Relaxed surfaces of PdC2K2 (P-3m1)

Miller indices refer to the conventional cell with roughly a = 5.1 Å, c = 5.3 Å. A slab's termination, or an adsorbate's site, needn't be the most stable one. Unless it was free, the lattice is the bulk crystal's, which may come from another functional.

A (10-10) slab (8 C, 8 K and 4 Pd atoms), relaxed in r2SCAN:
20
Lattice="5.1134 0 0 0 5.2601 0 0 0 31.7971" pbc="T T F"
K 0 3.62 7.923
Pd 2.557 0.15 9.213
C 2.557 2.151 9.225
C 2.557 3.413 9.25
K 0 1.444 10.77
K 2.557 3.796 12.188
C 0 1.987 13.693
C 0 3.248 13.688
Pd 0 5.247 13.693
K 2.557 1.494 15.156
K 0 3.766 16.641
Pd 2.557 0.013 18.104
C 2.557 2.012 18.11
C 2.557 3.273 18.104
K 0 1.464 19.609
K 2.557 3.816 21.027
C 0 1.848 22.547
C 0 3.11 22.572
Pd 0 5.11 22.585
K 2.557 1.64 23.874

A (21-30) slab (14 C, 14 K and 7 Pd atoms), relaxed in r2SCAN:
35
Lattice="5.2601 0 0 0 13.5287 0 0 0 26.7183" pbc="T T F"
K 3.5 12.56 7.905
Pd 5.198 9.847 8.431
C 1.941 9.901 8.43
C 3.198 9.807 8.456
K 1.606 7.196 8.787
K 3.611 3.64 9.522
C 3.338 0.944 10.148
Pd 0.077 0.987 10.108
C 2.078 0.997 10.113
K 1.433 11.646 10.661
K 3.83 8.785 11.117
Pd 0.038 5.756 11.446
C 2.036 5.751 11.455
C 3.298 5.773 11.47
K 1.417 2.866 12.367
K 3.777 0.005 12.92
Pd 0 10.63 13.359
C 2 10.623 13.364
C 3.26 10.636 13.355
K 1.483 7.726 13.798
K 3.843 4.865 14.351
C 1.962 1.958 15.248
C 3.224 1.98 15.263
Pd 5.222 1.975 15.272
K 1.43 12.474 15.601
K 3.827 9.614 16.057
C 3.182 6.733 16.605
Pd 5.183 6.743 16.61
C 1.922 6.787 16.57
K 1.649 4.09 17.196
K 3.654 0.535 17.931
Pd 0.062 11.413 18.287
C 3.319 11.359 18.289
C 2.062 11.453 18.262
K 1.76 8.699 18.813

A (11-20) slab (12 C, 12 K and 6 Pd atoms), relaxed in r2SCAN:
30
Lattice="5.2601 0 0 0 8.8566 0 0 0 28.3434" pbc="T T F"
K 3.606 2.665 7.788
K 1.654 6.191 7.788
Pd 0 0 7.997
C 2.002 0.056 8.011
C 3.258 8.8 8.011
Pd 0 4.428 10.134
C 1.999 4.425 10.15
C 3.261 4.432 10.15
K 1.419 1.46 10.47
K 3.841 7.397 10.47
K 3.77 2.949 12.793
K 1.49 5.908 12.793
Pd 0 0 13.043
C 3.26 0.004 13.036
C 2 8.853 13.036
Pd 0 4.428 15.3
C 2 4.425 15.307
C 3.26 4.432 15.307
K 1.49 1.479 15.55
K 3.77 7.377 15.55
K 3.841 2.969 17.873
K 1.419 5.888 17.873
Pd 0 0 18.209
C 3.261 0.004 18.194
C 1.999 8.853 18.194
Pd 0 4.428 20.346
C 3.258 4.372 20.333
C 2.002 4.485 20.333
K 1.654 1.763 20.555
K 3.606 7.094 20.555
